Relaxed structures from a DFT study of one Nb atom on free-standing graphene with a trivacancy

They can include metastable forms and reference structures, such as a clean host or a free molecule. Learned potentials proposed many of the starting structures, and made any amorphous part.

A slab (C69Nb, net moment 3 μB), relaxed in r2SCAN+rVV10:
70
Lattice="14.7285 0 0 -7.3642 12.7552 0 0 0 14" pbc="T T F"
C -6.154 10.7 6.713
C 12.349 0.141 6.809
C 12.291 1.551 6.829
C -1.213 2.308 6.835
C -3.686 6.521 6.847
C -3.685 7.938 6.841
C -4.913 8.634 6.823
C -4.917 10.054 6.781
C 7.365 0.142 6.939
C 9.852 0.142 6.911
C 0 1.619 6.851
C 7.365 1.558 6.931
C 9.833 1.554 6.882
C 1.214 2.308 6.924
C 8.596 2.261 6.899
C 11.059 2.263 6.863
C -1.228 3.717 6.862
C 1.226 3.716 6.913
C 6.135 3.675 6.944
C 8.594 3.674 6.89
C 11.052 3.685 6.859
C -2.458 4.412 6.857
C -0.001 4.421 6.886
C 2.456 4.411 6.945
C 7.364 4.379 6.916
C 9.824 4.385 6.866
C -2.458 5.823 6.857
C -0.002 5.837 6.899
C 7.363 5.795 6.918
C 9.823 5.8 6.854
C -1.231 6.539 6.878
C 1.226 6.538 6.941
C 8.592 6.499 6.869
C 8.592 7.912 6.854
C -1.232 7.954 6.887
C 7.36 8.588 6.949
C -2.464 8.658 6.86
C -0.003 8.661 6.93
C -2.473 10.078 6.889
C -0.002 10.079 6.941
C -3.704 10.781 6.88
C -1.236 10.783 6.931
C -1.242 12.196 6.947
C 1.243 12.195 6.941
C 3.752 12.203 6.92
C 4.879 0.146 6.978
C 2.441 1.557 7.005
C 4.897 1.557 6.98
C 3.671 2.266 6.971
C 6.134 2.262 6.953
C 3.675 3.687 6.956
C 4.903 4.386 6.958
C 2.454 5.822 6.958
C 4.902 5.799 6.976
C 3.681 6.518 6.987
C 6.133 6.497 6.974
C 3.678 7.934 7.022
C 6.129 7.908 7.018
C 1.226 7.953 6.962
C 2.458 8.655 7.012
C 7.358 10.009 6.991
C 2.467 10.075 7.008
C 1.232 10.781 6.959
C 3.697 10.776 7.046
C -3.748 12.209 7.004
C 2.389 0.152 7.119
C 4.904 8.628 7.064
C 4.905 10.045 7.149
Nb 7.368 12.298 7.067
C 6.136 10.687 7.287

A slab (C69Nb, net moment 3 μB), relaxed in r2SCAN+rVV10:
70
Lattice="14.7285 0 0 -7.3642 12.7552 0 0 0 14" pbc="T T F"
C 6.151 10.701 6.718
C 2.376 0.142 6.813
C 2.434 1.552 6.841
C 3.682 7.939 6.842
C 4.909 8.635 6.824
C 4.913 10.056 6.786
C 4.874 0.144 6.907
C 7.361 0.143 6.934
C -0.004 1.621 6.867
C 4.892 1.556 6.884
C 7.361 1.559 6.927
C -1.218 2.31 6.937
C 1.21 2.308 6.851
C 3.666 2.264 6.872
C 6.13 2.263 6.896
C 8.592 2.263 6.948
C -1.23 3.718 6.92
C 1.225 3.718 6.875
C 3.673 3.686 6.867
C 6.132 3.675 6.887
C 8.591 3.677 6.935
C -2.46 4.413 6.943
C -0.002 4.423 6.894
C 2.455 4.413 6.867
C 4.901 4.387 6.868
C 7.362 4.38 6.908
C 9.823 4.387 6.947
C -2.457 5.824 6.948
C -0.001 5.838 6.9
C 2.456 5.824 6.863
C 4.903 5.802 6.855
C 7.363 5.797 6.907
C -1.229 6.539 6.932
C 1.228 6.54 6.879
C 3.683 6.522 6.851
C 6.134 6.501 6.864
C 6.133 7.913 6.85
C -1.229 7.954 6.947
C 1.229 7.956 6.884
C 7.366 8.589 6.941
C 0 8.662 6.92
C 2.461 8.66 6.859
C 0 10.081 6.93
C 2.47 10.079 6.889
C -1.234 10.783 6.946
C 1.233 10.784 6.927
C 3.701 10.782 6.885
C -3.754 12.204 6.916
C -1.245 12.196 6.933
C 1.239 12.198 6.943
C 9.846 0.147 6.978
C 9.828 1.558 6.979
C 12.284 1.559 7.014
C 11.054 2.267 6.975
C 11.05 3.688 6.952
C 9.824 5.801 6.96
C -3.684 6.52 6.969
C 8.593 6.499 6.958
C -3.681 7.936 7.001
C 8.597 7.91 7.003
C -4.907 8.629 7.046
C -2.461 8.657 6.992
C 7.368 10.01 6.986
C -2.469 10.076 6.992
C -3.699 10.777 7.034
C 3.746 12.21 7.008
C 12.337 0.153 7.127
C -4.907 10.046 7.137
Nb 7.355 12.299 7.073
C -6.138 10.687 7.282
